Relaxed structures: Cmcm TaB(111) on R-3m GaGeTe(0001)

5 cells of TaB(111) on 7 of GaGeTe(0001), with [3-1-2] along [10-10]; the film is strained by +1.6% and −3.5% in the plane and +0.5% along its normal. The learned potential PET-MAD placed the film on the substrate, for up to three pairs of terminations. DFT then relaxed up to 6 Å on each side of the interface, with the rest of the substrate held and the rest of the film rigid, and the same atoms of each slab alone.

The strained slab of Cmcm TaB(111) alone (60 B and 60 Ta atoms), relaxed in r2SCAN+rVV10:
120
Lattice="0 7.0215 0 -14.1885 -3.5107 0 0 0 25.6" pbc="T T F"
B -11.944 0.664 6.954
B -6.269 0.664 6.954
B -0.593 0.664 6.954
B -9.106 4.175 6.954
B -3.431 4.175 6.954
Ta -11.018 -1.48 7.086
Ta -13.856 2.031 7.086
Ta -8.181 2.031 7.086
Ta -2.505 2.031 7.086
Ta -5.343 5.542 7.086
B -13.011 -2.891 7.514
B -10.173 0.619 7.514
B -4.498 0.619 7.514
B -7.336 4.13 7.514
B -1.66 4.13 7.514
Ta -13.882 -0.732 7.58
Ta -8.207 -0.732 7.58
Ta -11.044 2.779 7.58
Ta -5.369 2.779 7.58
Ta -2.531 6.29 7.58
B -10.084 -0.697 9.079
B -4.409 -0.697 9.079
B -12.922 2.813 9.079
B -7.246 2.813 9.079
B -1.571 2.813 9.079
Ta -12.056 0.646 9.28
Ta -6.38 0.646 9.28
Ta -0.705 0.646 9.28
Ta -9.218 4.157 9.28
Ta -3.542 4.157 9.28
Ta -12.041 -2.118 9.705
Ta -9.203 1.392 9.705
Ta -3.527 1.392 9.705
Ta -6.365 4.903 9.705
Ta -0.69 4.903 9.705
B -14.017 -0.773 9.919
B -8.341 -0.773 9.919
B -11.179 2.737 9.919
B -5.503 2.737 9.919
B -2.666 6.248 9.919
B -13.917 -2.055 11.278
B -11.08 1.456 11.278
B -5.404 1.456 11.278
B -8.242 4.966 11.278
B -2.567 4.966 11.278
Ta -10.224 -0.721 11.468
Ta -4.548 -0.721 11.468
Ta -13.061 2.79 11.468
Ta -7.386 2.79 11.468
Ta -1.711 2.79 11.468
Ta -13.049 0.04 11.934
Ta -7.373 0.04 11.934
Ta -1.698 0.04 11.934
Ta -10.211 3.551 11.934
Ta -4.536 3.551 11.934
B -12.187 -2.13 12.12
B -9.35 1.381 12.12
B -3.674 1.381 12.12
B -6.512 4.892 12.12
B -0.837 4.891 12.12
B -9.253 0.094 13.48
B -3.578 0.094 13.48
B -12.091 3.605 13.48
B -6.416 3.605 13.48
B -0.74 3.605 13.48
Ta -14.069 -2.077 13.667
Ta -8.394 -2.077 13.667
Ta -11.231 1.433 13.667
Ta -5.556 1.434 13.667
Ta -2.718 4.944 13.667
Ta -11.22 -1.322 14.134
Ta -5.545 -1.322 14.134
Ta -14.058 2.189 14.134
Ta -8.382 2.189 14.134
Ta -2.707 2.189 14.134
B -13.198 0.018 14.314
B -7.523 0.018 14.314
B -1.847 0.018 14.314
B -10.361 3.529 14.314
B -4.685 3.529 14.314
B -13.098 -1.265 15.683
B -7.422 -1.265 15.683
B -10.26 2.246 15.683
B -4.585 2.246 15.683
B -1.747 5.756 15.683
Ta -9.395 0.077 15.88
Ta -3.719 0.077 15.88
Ta -12.232 3.588 15.88
Ta -6.557 3.588 15.88
Ta -0.882 3.588 15.88
Ta -12.214 0.825 16.307
Ta -6.539 0.825 16.307
Ta -0.864 0.825 16.307
Ta -9.377 4.336 16.307
Ta -3.701 4.336 16.307
B -11.348 -1.344 16.52
B -5.673 -1.344 16.52
B -14.186 2.167 16.52
B -8.511 2.167 16.52
B -2.835 2.167 16.52
B -11.245 -2.634 18.013
Ta -13.23 -1.294 18.027
Ta -7.555 -1.294 18.027
B -14.083 0.877 18.013
B -8.407 0.877 18.013
B -2.732 0.877 18.013
Ta -10.393 2.216 18.027
Ta -4.717 2.216 18.027
B -5.57 4.388 18.013
Ta -1.879 5.727 18.027
Ta -10.407 -0.546 18.499
Ta -4.731 -0.546 18.499
Ta -13.245 2.965 18.499
Ta -7.569 2.965 18.499
Ta -1.894 2.965 18.499
B -12.308 0.837 18.637
B -6.633 0.836 18.637
B -0.957 0.836 18.637
B -9.471 4.347 18.637
B -3.795 4.347 18.637
